Relaxed point defects in CdZn2Se3 (Cc)

Each is one defect in a periodic cell, named by the atoms that it adds and removes. Nearby atoms may have rearranged, and its site needn't be the most stable one. Unless it was free, the lattice is the bulk crystal's, which may come from another functional.

Au in place of one Cd atom (AuCd7Se24Zn16, charge -1), loosely relaxed in r2SCAN+rVV10:
48
Lattice="-5.8611 6.1578 6.666 -5.8611 -6.1578 6.666 8.3063 6.1578 6.6788" pbc="T T T"
Se 0.073 1.171 2.504
Cd -1.111 -0.994 3.302
Zn -1.123 3.071 3.352
Se -4.604 -2.923 5.832
Se -4.805 0.996 5.809
Se -1.055 3.215 5.825
Se -1.09 -1.16 5.948
Se -4.645 4.992 5.984
Se 2.433 4.996 5.966
Zn -5.855 -1.046 6.688
Cd -2.311 1.058 6.661
Zn -5.84 3.031 6.692
Zn 1.227 3.013 6.722
Zn -2.347 5.113 6.695
Zn 4.765 5.168 6.69
Se -2.228 -3.23 9.16
Se -5.975 -1.01 9.151
Se -5.782 2.937 9.165
Se 1.324 2.923 9.178
Se -2.421 5.161 9.161
Se 4.676 5.156 9.151
Se -2.265 1.158 9.293
Se 1.286 7.31 9.303
Cd -3.48 -1.072 9.996
Zn -7.029 1.021 10.037
Zn -3.485 3.137 10.034
Cd 0.07 5.08 10.013
Zn -3.545 7.188 10.017
Zn 3.619 7.184 10.031
Zn 0.054 1.016 10.072
Zn 3.625 3.148 10.085
Se -7.133 0.993 12.491
Se -0.012 0.996 12.493
Se -3.385 3.223 12.5
Se -3.573 7.161 12.484
Se 0.154 9.387 12.498
Se 0.12 4.996 12.641
Au 2.506 1.075 13.127
Cd -4.641 1.065 13.337
Zn -8.199 3.028 13.355
Zn -1.069 2.985 13.366
Zn -4.643 5.139 13.371
Cd -1.079 7.225 13.351
Se -0.999 2.94 15.831
Se -4.733 5.154 15.823
Se -1.043 7.315 15.978
Zn -5.796 3.134 16.704
Cd -2.245 5.086 16.73

Au in place of one Cd atom (AuCd15Se48Zn32, charge +1, atomic moments summing to 1.5 μB), relaxed in r2SCAN+rVV10:
96
Lattice="4.6385 0 -13.3384 -14.1674 0 -0.0128 -7.0837 12.3156 -0.0064" pbc="T T T"
Zn -5.978 3.012 -13.308
Zn -9.552 5.128 -13.332
Zn -2.452 5.15 -13.336
Zn -9.537 9.178 -13.325
Zn -2.466 9.198 -13.319
Zn -13.075 11.303 -13.333
Se -5.858 2.949 -10.867
Se 1.212 2.918 -10.891
Se -9.615 5.156 -10.891
Se -2.524 5.162 -10.89
Se -9.419 9.084 -10.877
Se -2.339 9.102 -10.873
Se -13.141 11.297 -10.891
Se -6.068 11.32 -10.91
Se -9.392 1.171 -10.844
Se -2.37 1.161 -10.731
Se -12.997 7.307 -10.739
Se -5.916 7.324 -10.733
Cd -3.582 11.282 -10.075
Zn -7.102 1.021 -10.025
Zn -0.055 1.015 -10.012
Zn -10.669 3.125 -10.044
Zn -3.574 3.143 -9.978
Cd -7.133 5.096 -10.018
Cd -0.04 5.073 -10.026
Zn -10.687 7.179 -9.988
Zn -3.603 7.18 -10.002
Zn -14.217 9.285 -9.989
Zn -7.131 9.306 -9.998
Cd -10.659 11.242 -10.018
Se -7.251 1.016 -7.581
Se -0.169 1.013 -7.561
Se -10.589 3.206 -7.581
Se -3.703 7.179 -7.554
Se -7.047 9.396 -7.552
Se -3.502 3.234 -7.531
Se -10.786 7.157 -7.546
Se -14.131 9.382 -7.543
Se -17.707 11.188 -7.46
Se -14.164 4.998 -7.413
Se -7.083 5.011 -7.399
Se -10.625 11.158 -7.396
Cd -11.866 1.073 -6.689
Cd -4.765 1.074 -6.698
Zn -8.306 3.034 -6.667
Zn -11.853 5.126 -6.683
Zn -4.765 5.151 -6.676
Cd -15.387 7.225 -6.696
Cd -8.298 7.24 -6.695
Zn -11.844 9.182 -6.652
Zn -4.76 9.209 -6.684
Zn -15.395 11.304 -6.701
Zn -8.307 11.304 -6.683
Zn -1.218 3.031 -6.648
Se -15.493 11.313 -4.25
Se -8.214 2.933 -4.216
Se -1.13 2.932 -4.192
Se -11.962 5.117 -4.216
Se -4.867 5.155 -4.223
Se -11.758 9.078 -4.203
Se -4.682 9.123 -4.213
Se -8.416 11.302 -4.227
Se -11.792 1.152 -4.066
Se -4.711 1.156 -4.069
Se -15.337 7.317 -4.072
Se -8.239 7.31 -4.07
Cd -9.466 5.089 -3.361
Cd -2.387 5.092 -3.351
Zn -13.018 7.161 -3.351
Cd -13.012 11.24 -3.36
Zn -9.466 1.016 -3.348
Zn -2.395 1.012 -3.345
Zn -13.031 3.102 -3.289
Zn -5.925 3.132 -3.321
Zn -5.921 7.18 -3.347
Zn -16.554 9.309 -3.346
Zn -9.469 9.276 -3.334
Cd -5.955 11.267 -3.317
Se -9.56 1.004 -0.891
Se -2.446 0.992 -0.899
Se -5.823 3.233 -0.87
Se -13.113 7.143 -0.895
Se -6.02 7.191 -0.89
Se -16.467 9.378 -0.885
Se -9.376 9.384 -0.88
Se -12.937 3.156 -0.807
Se -16.489 4.987 -0.744
Se -9.412 5.003 -0.73
Se -12.949 11.15 -0.733
Se -20.054 11.223 -0.685
Au -14.235 1.064 -0.048
Cd -7.081 1.073 -0.015
Zn -3.526 2.996 -0.007
Cd -17.708 7.214 -0.021
Cd -10.635 7.23 -0.012
Zn -10.63 11.302 -0.021

Au in place of one Cd atom (AuCd15Se48Zn32, atomic moments summing to 0.7 μB), relaxed in r2SCAN+rVV10:
96
Lattice="4.6385 0 -13.3384 -14.1674 0 -0.0128 -7.0837 12.3156 -0.0064" pbc="T T T"
Zn -13.098 11.297 -13.35
Zn -6.014 3.024 -13.334
Zn -9.545 5.171 -13.348
Zn -2.454 9.141 -13.332
Zn -9.534 9.196 -13.335
Se -9.389 1.177 -10.856
Se -5.868 2.945 -10.876
Se 1.201 2.927 -10.887
Se -9.627 5.169 -10.898
Se -2.541 5.157 -10.895
Se -9.43 9.09 -10.877
Se -2.348 9.087 -10.874
Se -13.153 11.306 -10.896
Se -6.082 11.316 -10.907
Se -2.379 1.159 -10.731
Se -13.008 7.313 -10.745
Se -5.927 7.319 -10.733
Zn -10.662 3.124 -10.055
Cd -3.58 11.281 -10.093
Zn -7.111 1.025 -10.027
Zn -0.061 1.018 -10.003
Zn -3.586 3.141 -9.984
Cd -7.143 5.091 -10.03
Cd -0.057 5.083 -10.021
Zn -10.693 7.178 -10.006
Zn -3.609 7.174 -10.006
Zn -14.222 9.292 -10.012
Zn -7.137 9.305 -9.993
Cd -10.676 11.249 -10.019
Se -7.247 1.012 -7.579
Se -10.587 3.201 -7.582
Se -10.793 7.162 -7.553
Se -3.708 7.175 -7.555
Se -14.134 9.383 -7.554
Se -0.173 1.007 -7.549
Se -3.506 3.227 -7.532
Se -7.055 9.387 -7.539
Se -17.701 11.186 -7.462
Se -14.169 4.999 -7.406
Se -7.082 5.006 -7.407
Se -10.626 11.161 -7.397
Cd -11.864 1.067 -6.675
Cd -4.769 1.071 -6.689
Zn -8.299 3.023 -6.681
Zn -11.849 5.126 -6.683
Zn -4.765 5.146 -6.677
Cd -15.39 7.228 -6.701
Cd -8.307 7.227 -6.688
Zn -11.847 9.184 -6.661
Zn -4.757 9.208 -6.677
Zn -15.389 11.305 -6.698
Zn -8.311 11.299 -6.659
Zn -1.217 3.023 -6.637
Se -15.483 11.307 -4.251
Se -8.209 2.928 -4.225
Se -1.135 2.93 -4.188
Se -11.945 5.126 -4.22
Se -4.864 5.146 -4.228
Se -11.75 9.088 -4.21
Se -4.669 9.12 -4.21
Se -8.415 11.311 -4.214
Se -11.791 1.151 -4.05
Se -4.708 1.153 -4.074
Se -15.323 7.307 -4.079
Se -8.239 7.316 -4.069
Cd -9.451 5.087 -3.363
Zn -13.003 7.169 -3.352
Zn -5.914 7.176 -3.355
Cd -13.004 11.248 -3.354
Zn -9.461 1.012 -3.345
Zn -2.394 1.018 -3.309
Zn -13.023 3.116 -3.289
Zn -5.92 3.125 -3.327
Cd -2.387 5.09 -3.339
Zn -16.535 9.291 -3.349
Zn -9.461 9.29 -3.317
Cd -5.951 11.259 -3.293
Se -9.585 1.009 -0.897
Se -2.428 0.998 -0.885
Se -5.832 3.216 -0.875
Se -6.024 7.145 -0.906
Se -13.114 7.183 -0.903
Se -16.464 9.388 -0.89
Se -9.378 9.372 -0.869
Se -12.958 3.225 -0.814
Se -16.496 5.002 -0.733
Se -9.414 4.997 -0.738
Se -20.066 11.143 -0.676
Se -12.948 11.167 -0.735
Au -14.105 1.056 -0.095
Cd -7.102 1.069 -0.019
Zn -3.523 2.982 -0.018
Zn -7.09 5.133 -0.013
Cd -17.712 7.227 -0.032
Cd -10.634 7.222 -0.018
Zn -10.617 11.318 -0.031
